Relaxed surfaces of DyVO4 (I41/amd)

Miller indices refer to the conventional cell with roughly a = 7.1 Å, c = 6.2 Å. A slab's termination, or an adsorbate's site, needn't be the most stable one. Unless it was free, the lattice is the bulk crystal's, which may come from another functional.

A (100) slab (6 Dy, 24 O and 6 V atoms), relaxed in PBEsol:
36
Lattice="6.2289 0 0 0 7.1081 0 0 0 25.0703" pbc="T T F"
O 2.717 1.777 7.731
O 3.512 5.331 7.731
O 5.018 0.473 8.866
V 3.878 1.777 8.919
O 5.018 3.081 8.866
O 1.211 4.027 8.866
V 2.351 5.331 8.919
O 1.211 6.635 8.866
Dy 0.812 1.777 9.053
Dy 5.417 5.331 9.053
O 2.829 1.777 10.301
O 3.4 5.331 10.301
O 0.328 1.777 11.228
O 5.901 5.331 11.228
O 4.374 0.464 12.535
Dy 2.36 1.777 12.535
V 5.455 1.777 12.535
O 4.374 3.09 12.535
O 1.855 4.018 12.535
V 0.773 5.331 12.535
Dy 3.869 5.331 12.535
O 1.855 6.644 12.535
O 0.328 1.777 13.843
O 5.901 5.331 13.843
O 2.829 1.777 14.769
O 3.4 5.331 14.769
Dy 0.812 1.777 16.017
Dy 5.417 5.331 16.017
O 5.018 0.473 16.205
V 3.878 1.777 16.151
O 5.018 3.081 16.205
O 1.211 4.027 16.205
V 2.351 5.331 16.151
O 1.211 6.635 16.205
O 2.717 1.777 17.34
O 3.512 5.331 17.34

A (101) slab (6 Dy, 24 O and 6 V atoms), relaxed in PBEsol:
36
Lattice="5.9129 0 0 -1.6404 5.6808 0 0 0 28.2228" pbc="T T F"
O 3.098 2.607 7.902
O -1.149 4.822 7.902
Dy 1.501 1.095 8.03
O 1.632 5.443 8.438
O -0.134 2.324 8.733
V 4.387 3.371 8.698
V 1.491 5.549 10.091
O 1.734 0.92 10.168
O 4.174 3.531 10.407
O 4.516 0.484 10.867
O 1.283 4.048 10.867
Dy 0.101 2.147 11.193
Dy 3.137 4.311 12.347
O 0.425 0.264 12.733
O 2.001 2.359 12.733
O 4.942 2.954 12.99
V 1.801 0.869 13.527
O 1.522 5.526 13.458
V 4.761 3.09 14.696
O 3.399 4.114 14.765
O 1.619 1.006 15.233
O 4.561 1.6 15.489
O 0.224 3.695 15.489
Dy 1.784 5.329 15.876
Dy 0.548 1.812 17.03
O 2.046 3.475 17.356
O 3.638 5.592 17.356
O 2.387 0.428 17.816
O 4.828 3.04 18.055
V 3.431 4.09 18.132
V 2.175 0.588 19.525
O 0.782 1.635 19.49
O 3.289 4.197 19.785
Dy 5.061 2.864 20.193
O 3.464 1.352 20.321
O 0.158 4.818 20.321

A (310) slab (10 Dy, 40 O and 10 V atoms), relaxed in PBEsol:
60
Lattice="6.2289 0 0 -3.1144 11.2389 0 0 0 27.9427" pbc="T T F"
O -0.498 8.17 7.709
O 2.007 9.473 8.376
V 0.757 8.421 8.818
O 0.357 4.592 8.852
Dy 3.873 8.314 9.031
O 1.811 7.08 9.222
O 4.275 6.203 9.502
O 5.824 1.254 10.003
V -0.784 4.996 9.979
Dy 2.269 5.052 10.104
O -0.291 8.893 10.143
O 4.312 3.748 10.352
O 1.893 2.865 10.633
V 0.756 1.656 11.12
O 3.439 9.1 11.058
Dy 3.917 1.711 11.251
O 0.26 5.436 11.284
O 1.907 0.411 11.486
O 1.264 10.796 11.899
O 2.771 5.754 12.155
Dy -0.765 9.562 12.247
V 2.339 9.539 12.301
O -0.285 2.119 12.423
O 1.239 8.303 12.72
O -1.27 7.412 12.973
O 3.441 2.407 13.303
Dy 0.746 6.181 13.397
V 3.881 6.169 13.392
O 3.427 9.959 13.537
O -1.263 4.929 13.813
O 1.263 4.063 14.129
O -0.313 10.271 14.406
Dy -0.746 2.81 14.545
V 2.348 2.822 14.551
O 2.788 6.584 14.64
O 1.27 1.579 14.97
O 4.99 0.688 15.223
O 0.285 6.872 15.52
V 0.775 10.691 15.642
Dy -2.349 10.668 15.695
O 3.458 3.237 15.788
O 1.851 9.434 16.044
O -1.907 8.58 16.457
O -0.26 3.555 16.658
Dy 2.312 7.28 16.691
V -0.756 7.335 16.823
O -0.325 11.13 16.885
O 4.336 6.126 17.309
O 1.916 5.243 17.59
O 0.291 0.098 17.8
Dy 3.96 3.939 17.839
O 0.405 7.737 17.94
V 0.784 3.995 17.964
O 1.954 2.789 18.441
O 4.418 1.911 18.72
Dy 2.356 0.678 18.912
V 5.472 0.57 19.125
O -0.357 4.399 19.091
O 1.108 10.757 19.566
O 0.498 0.821 20.234

A (110) slab (6 Dy, 24 O and 6 V atoms), relaxed in PBEsol:
36
Lattice="5.9129 0 0 -2.632 5.2948 0 0 0 29.7597" pbc="T T F"
O 0.682 0.128 7.63
O 3.915 2.52 7.63
V -1.974 3.971 8.501
Dy 2.298 1.324 8.721
O 2.516 3.606 9.457
O -0.551 4.336 9.457
O 3.872 0.891 10.211
O 0.725 1.757 10.211
V -0.658 1.324 11.125
Dy 0.982 3.971 11.078
O -0.87 2.729 12.052
O 2.835 5.214 12.052
O 2.092 2.74 12.687
O -0.127 5.202 12.687
V 2.298 1.324 13.614
Dy -1.974 3.971 13.634
O 0.934 0.887 14.545
O 3.663 1.76 14.545
O -0.382 3.534 15.215
O 2.347 4.408 15.215
Dy -0.658 1.324 16.126
V 0.982 3.971 16.146
O 3.408 0.093 17.073
O 1.189 2.555 17.073
O 0.446 0.081 17.707
O 4.151 2.566 17.707
V -1.974 3.971 18.635
Dy 2.298 1.324 18.681
O 2.556 3.538 19.548
O -0.591 4.404 19.548
O 3.832 0.959 20.303
O 0.765 1.689 20.303
Dy 0.982 3.971 21.039
V -0.658 1.324 21.259
O -0.634 2.775 22.13
O 2.599 5.167 22.13
